Relaxed structures: Cmcm ScGe2(010) on F-43m SiGe(110)

3 cells of ScGe2(010) on 2 of SiGe(110), with [100] along [1-10]; the film is strained by +1.1% and −2.4% in the plane and +0.5% along its normal. The learned potential PET-MAD placed the film on the substrate, for up to three pairs of terminations. DFT then relaxed up to 6 Å on each side of the interface, with the rest of the substrate held and the rest of the film rigid, and the same atoms of each slab alone.

The interface (48 Ge, 4 H, 12 Sc and 24 Si atoms), relaxed in r2SCAN+rVV10:
88
Lattice="3.9106 0 0 0 11.061 0 0 0 51.2" pbc="T T F"
H 0.014 0.519 6.716
H 1.962 3.64 6.686
H 0.014 6.05 6.716
H 1.962 9.171 6.686
Si 0.007 1.399 7.923
Ge 1.963 2.748 7.939
Si 0.007 6.929 7.923
Ge 1.963 8.278 7.939
Ge 0.007 0.002 9.858
Si 1.961 4.153 9.858
Ge 0.007 5.533 9.858
Si 1.961 9.684 9.858
Si 0.003 1.384 11.811
Ge 1.959 2.766 11.813
Si 0.003 6.914 11.811
Ge 1.959 8.297 11.813
Ge 0 0 13.767
Si 1.955 4.148 13.767
Ge 0 5.53 13.767
Si 1.955 9.678 13.767
Si 0 1.383 15.722
Ge 1.955 2.765 15.722
Si 0 6.913 15.722
Ge 1.955 8.296 15.722
Ge 0 0 17.677
Si 1.955 4.148 17.677
Ge 0 5.53 17.677
Si 1.955 9.678 17.677
Si 0 1.383 19.633
Ge 1.955 2.765 19.633
Si 0 6.913 19.633
Ge 1.955 8.296 19.633
Ge 0 0 21.588
Si 1.955 4.148 21.588
Ge 0 5.53 21.588
Si 1.955 9.678 21.588
Si 0 1.383 23.544
Ge 1.955 2.765 23.544
Si 0 6.913 23.544
Ge 1.955 8.296 23.544
Ge 3.91 5.443 25.449
Ge 3.91 0.074 25.544
Si 1.955 9.751 25.455
Si 1.955 4.064 25.561
Si 3.91 6.965 27.245
Ge 1.954 8.317 27.331
Si 3.909 1.343 27.62
Ge 1.954 2.781 27.658
Ge 3.909 5.998 29.38
Si 1.954 9.424 29.424
Si 1.954 4.427 29.496
Ge 3.909 10.904 29.542
Sc 3.909 8.527 31.399
Ge 1.954 2.998 31.707
Sc 3.909 4.884 31.705
Sc 3.909 1.099 31.971
Ge 1.954 6.736 32.407
Ge 1.954 10.267 32.54
Ge 1.953 4.621 33.748
Ge 1.953 1.13 34.173
Ge 1.953 8.411 34.229
Sc 3.908 6.5 34.711
Sc 3.908 2.963 34.775
Sc 3.909 10.275 34.757
Ge 1.956 2.88 36.928
Ge 1.956 6.567 36.928
Ge 1.956 10.254 36.928
Ge 3.902 1.039 36.977
Ge 3.902 4.726 36.977
Ge 3.902 8.413 36.977
Sc 1.95 1.042 39.169
Sc 1.95 4.729 39.169
Sc 1.95 8.416 39.169
Ge 3.905 2.887 39.855
Ge 3.905 6.574 39.855
Ge 3.905 10.261 39.855
Ge 3.907 1.043 41.586
Ge 3.907 4.73 41.586
Ge 3.907 8.417 41.586
Sc 1.953 2.886 42.172
Sc 1.953 6.573 42.172
Sc 1.953 10.261 42.172
Ge 1.953 1.05 44.474
Ge 3.905 2.885 44.455
Ge 1.953 4.737 44.474
Ge 3.905 6.572 44.455
Ge 1.953 8.424 44.474
Ge 3.905 10.259 44.455

The strained slab of Cmcm ScGe2(010) alone (24 Ge and 12 Sc atoms), relaxed in r2SCAN+rVV10:
36
Lattice="3.9106 0 0 0 11.061 0 0 0 25.6" pbc="T T F"
Sc 3.906 0.937 6.543
Sc 3.906 4.624 6.543
Sc 3.906 8.311 6.543
Ge 1.95 2.78 6.8
Ge 1.95 6.468 6.8
Ge 1.95 10.155 6.8
Ge 1.95 0.937 8.63
Ge 1.95 4.624 8.63
Ge 1.95 8.311 8.63
Sc 3.905 2.78 9.329
Sc 3.905 6.468 9.329
Sc 3.905 10.155 9.329
Ge 1.955 2.777 11.509
Ge 1.955 6.464 11.509
Ge 1.955 10.151 11.509
Ge 3.901 0.936 11.558
Ge 3.901 4.623 11.558
Ge 3.901 8.31 11.558
Sc 1.948 0.939 13.75
Sc 1.948 4.626 13.75
Sc 1.948 8.313 13.75
Ge 3.904 2.784 14.436
Ge 3.904 6.471 14.436
Ge 3.904 10.158 14.436
Ge 3.906 0.94 16.167
Ge 3.906 4.627 16.167
Ge 3.906 8.314 16.167
Sc 1.952 2.784 16.753
Sc 1.952 6.471 16.753
Sc 1.952 10.158 16.753
Ge 3.904 2.782 19.035
Ge 3.904 6.469 19.035
Ge 3.904 10.156 19.035
Ge 1.952 0.947 19.055
Ge 1.952 4.634 19.055
Ge 1.952 8.321 19.055

The interface (48 Ge, 4 H, 12 Sc and 24 Si atoms), relaxed in r2SCAN+rVV10:
88
Lattice="3.9106 0 0 0 11.061 0 0 0 51.2" pbc="T T F"
H 1.962 3.64 6.822
H 1.962 9.171 6.822
H 0.014 0.519 6.852
H 0.014 6.05 6.852
Si 0.007 1.399 8.059
Ge 1.963 2.748 8.074
Si 0.007 6.929 8.059
Ge 1.963 8.278 8.074
Ge 0.007 0.002 9.994
Si 1.961 4.153 9.993
Ge 0.007 5.533 9.994
Si 1.961 9.684 9.993
Si 0.003 1.384 11.947
Ge 1.959 2.766 11.949
Si 0.003 6.914 11.947
Ge 1.959 8.297 11.949
Ge 0 0 13.903
Si 1.955 4.148 13.903
Ge 0 5.53 13.903
Si 1.955 9.678 13.903
Si 0 1.383 15.858
Ge 1.955 2.765 15.858
Si 0 6.913 15.858
Ge 1.955 8.296 15.858
Ge 0 0 17.813
Si 1.955 4.148 17.813
Ge 0 5.53 17.813
Si 1.955 9.678 17.813
Si 0 1.383 19.769
Ge 1.955 2.765 19.769
Si 0 6.913 19.769
Ge 1.955 8.296 19.769
Ge 0 0 21.724
Si 1.955 4.148 21.724
Ge 0 5.53 21.724
Si 1.955 9.678 21.724
Si 0 1.383 23.679
Ge 1.955 2.765 23.679
Si 0 6.913 23.679
Ge 1.955 8.296 23.679
Ge 0.001 5.447 25.583
Si 1.956 9.764 25.588
Ge 0 0.078 25.682
Si 1.956 4.076 25.685
Si 0.002 6.963 27.386
Ge 1.957 8.271 27.406
Si 0.002 1.385 27.743
Ge 1.957 2.774 27.751
Ge 3.903 5.766 29.389
Si 1.946 4.404 29.543
Si 1.957 9.416 29.46
Ge 0.002 10.782 29.484
Ge 0.017 2.816 31.299
Ge 3.909 6.696 31.683
Ge 1.953 8.393 31.666
Ge 0.027 10.723 31.947
Ge 1.978 4.473 32.037
Ge 1.968 1.377 32.335
Sc 0.009 8.582 33.867
Sc 0.014 4.907 33.998
Sc 0.011 1.183 34.317
Ge 1.968 3.056 34.803
Ge 1.967 6.745 34.823
Ge 1.965 10.381 34.849
Ge 1.966 1.201 36.523
Ge 1.966 4.888 36.523
Ge 1.966 8.575 36.523
Sc 0.011 3.045 37.212
Sc 0.011 6.732 37.212
Sc 0.011 10.419 37.212
Ge 1.969 3.039 39.404
Ge 1.969 6.726 39.404
Ge 1.969 10.413 39.404
Ge 0.005 1.198 39.453
Ge 0.005 4.885 39.453
Ge 0.005 8.572 39.453
Sc 1.963 1.198 41.601
Sc 1.963 4.885 41.601
Sc 1.963 8.572 41.601
Ge 0.007 3.044 42.393
Ge 0.007 6.731 42.393
Ge 0.007 10.418 42.393
Ge 0.008 1.2 44.231
Ge 0.008 4.887 44.231
Ge 0.008 8.574 44.231
Sc 1.962 3.045 44.416
Sc 1.962 6.732 44.416
Sc 1.962 10.418 44.416

The strained slab of Cmcm ScGe2(010) alone (24 Ge and 12 Sc atoms), relaxed in r2SCAN+rVV10:
36
Lattice="3.9106 0 0 0 11.061 0 0 0 25.6" pbc="T T F"
Ge 0.016 3.062 6.398
Ge 0.015 6.751 6.4
Ge 0.015 10.437 6.401
Ge 1.972 1.217 6.566
Ge 1.971 4.903 6.566
Ge 1.972 8.592 6.567
Sc 0.016 1.218 8.778
Sc 0.016 4.905 8.777
Sc 0.016 8.593 8.778
Ge 1.971 3.062 9.451
Ge 1.971 6.749 9.451
Ge 1.972 10.436 9.452
Ge 1.97 1.219 11.164
Ge 1.97 4.906 11.164
Ge 1.97 8.593 11.164
Sc 0.015 3.062 11.852
Sc 0.015 6.749 11.852
Sc 0.015 10.436 11.852
Ge 1.973 3.056 14.045
Ge 1.973 6.743 14.045
Ge 1.973 10.43 14.045
Ge 0.009 1.215 14.093
Ge 0.009 4.902 14.093
Ge 0.009 8.589 14.093
Sc 1.967 1.215 16.241
Sc 1.967 4.902 16.241
Sc 1.967 8.589 16.241
Ge 0.011 3.061 17.034
Ge 0.011 6.748 17.034
Ge 0.011 10.435 17.034
Ge 0.012 1.217 18.871
Ge 0.012 4.904 18.871
Ge 0.012 8.591 18.871
Sc 1.966 3.062 19.057
Sc 1.966 6.749 19.057
Sc 1.966 10.436 19.057
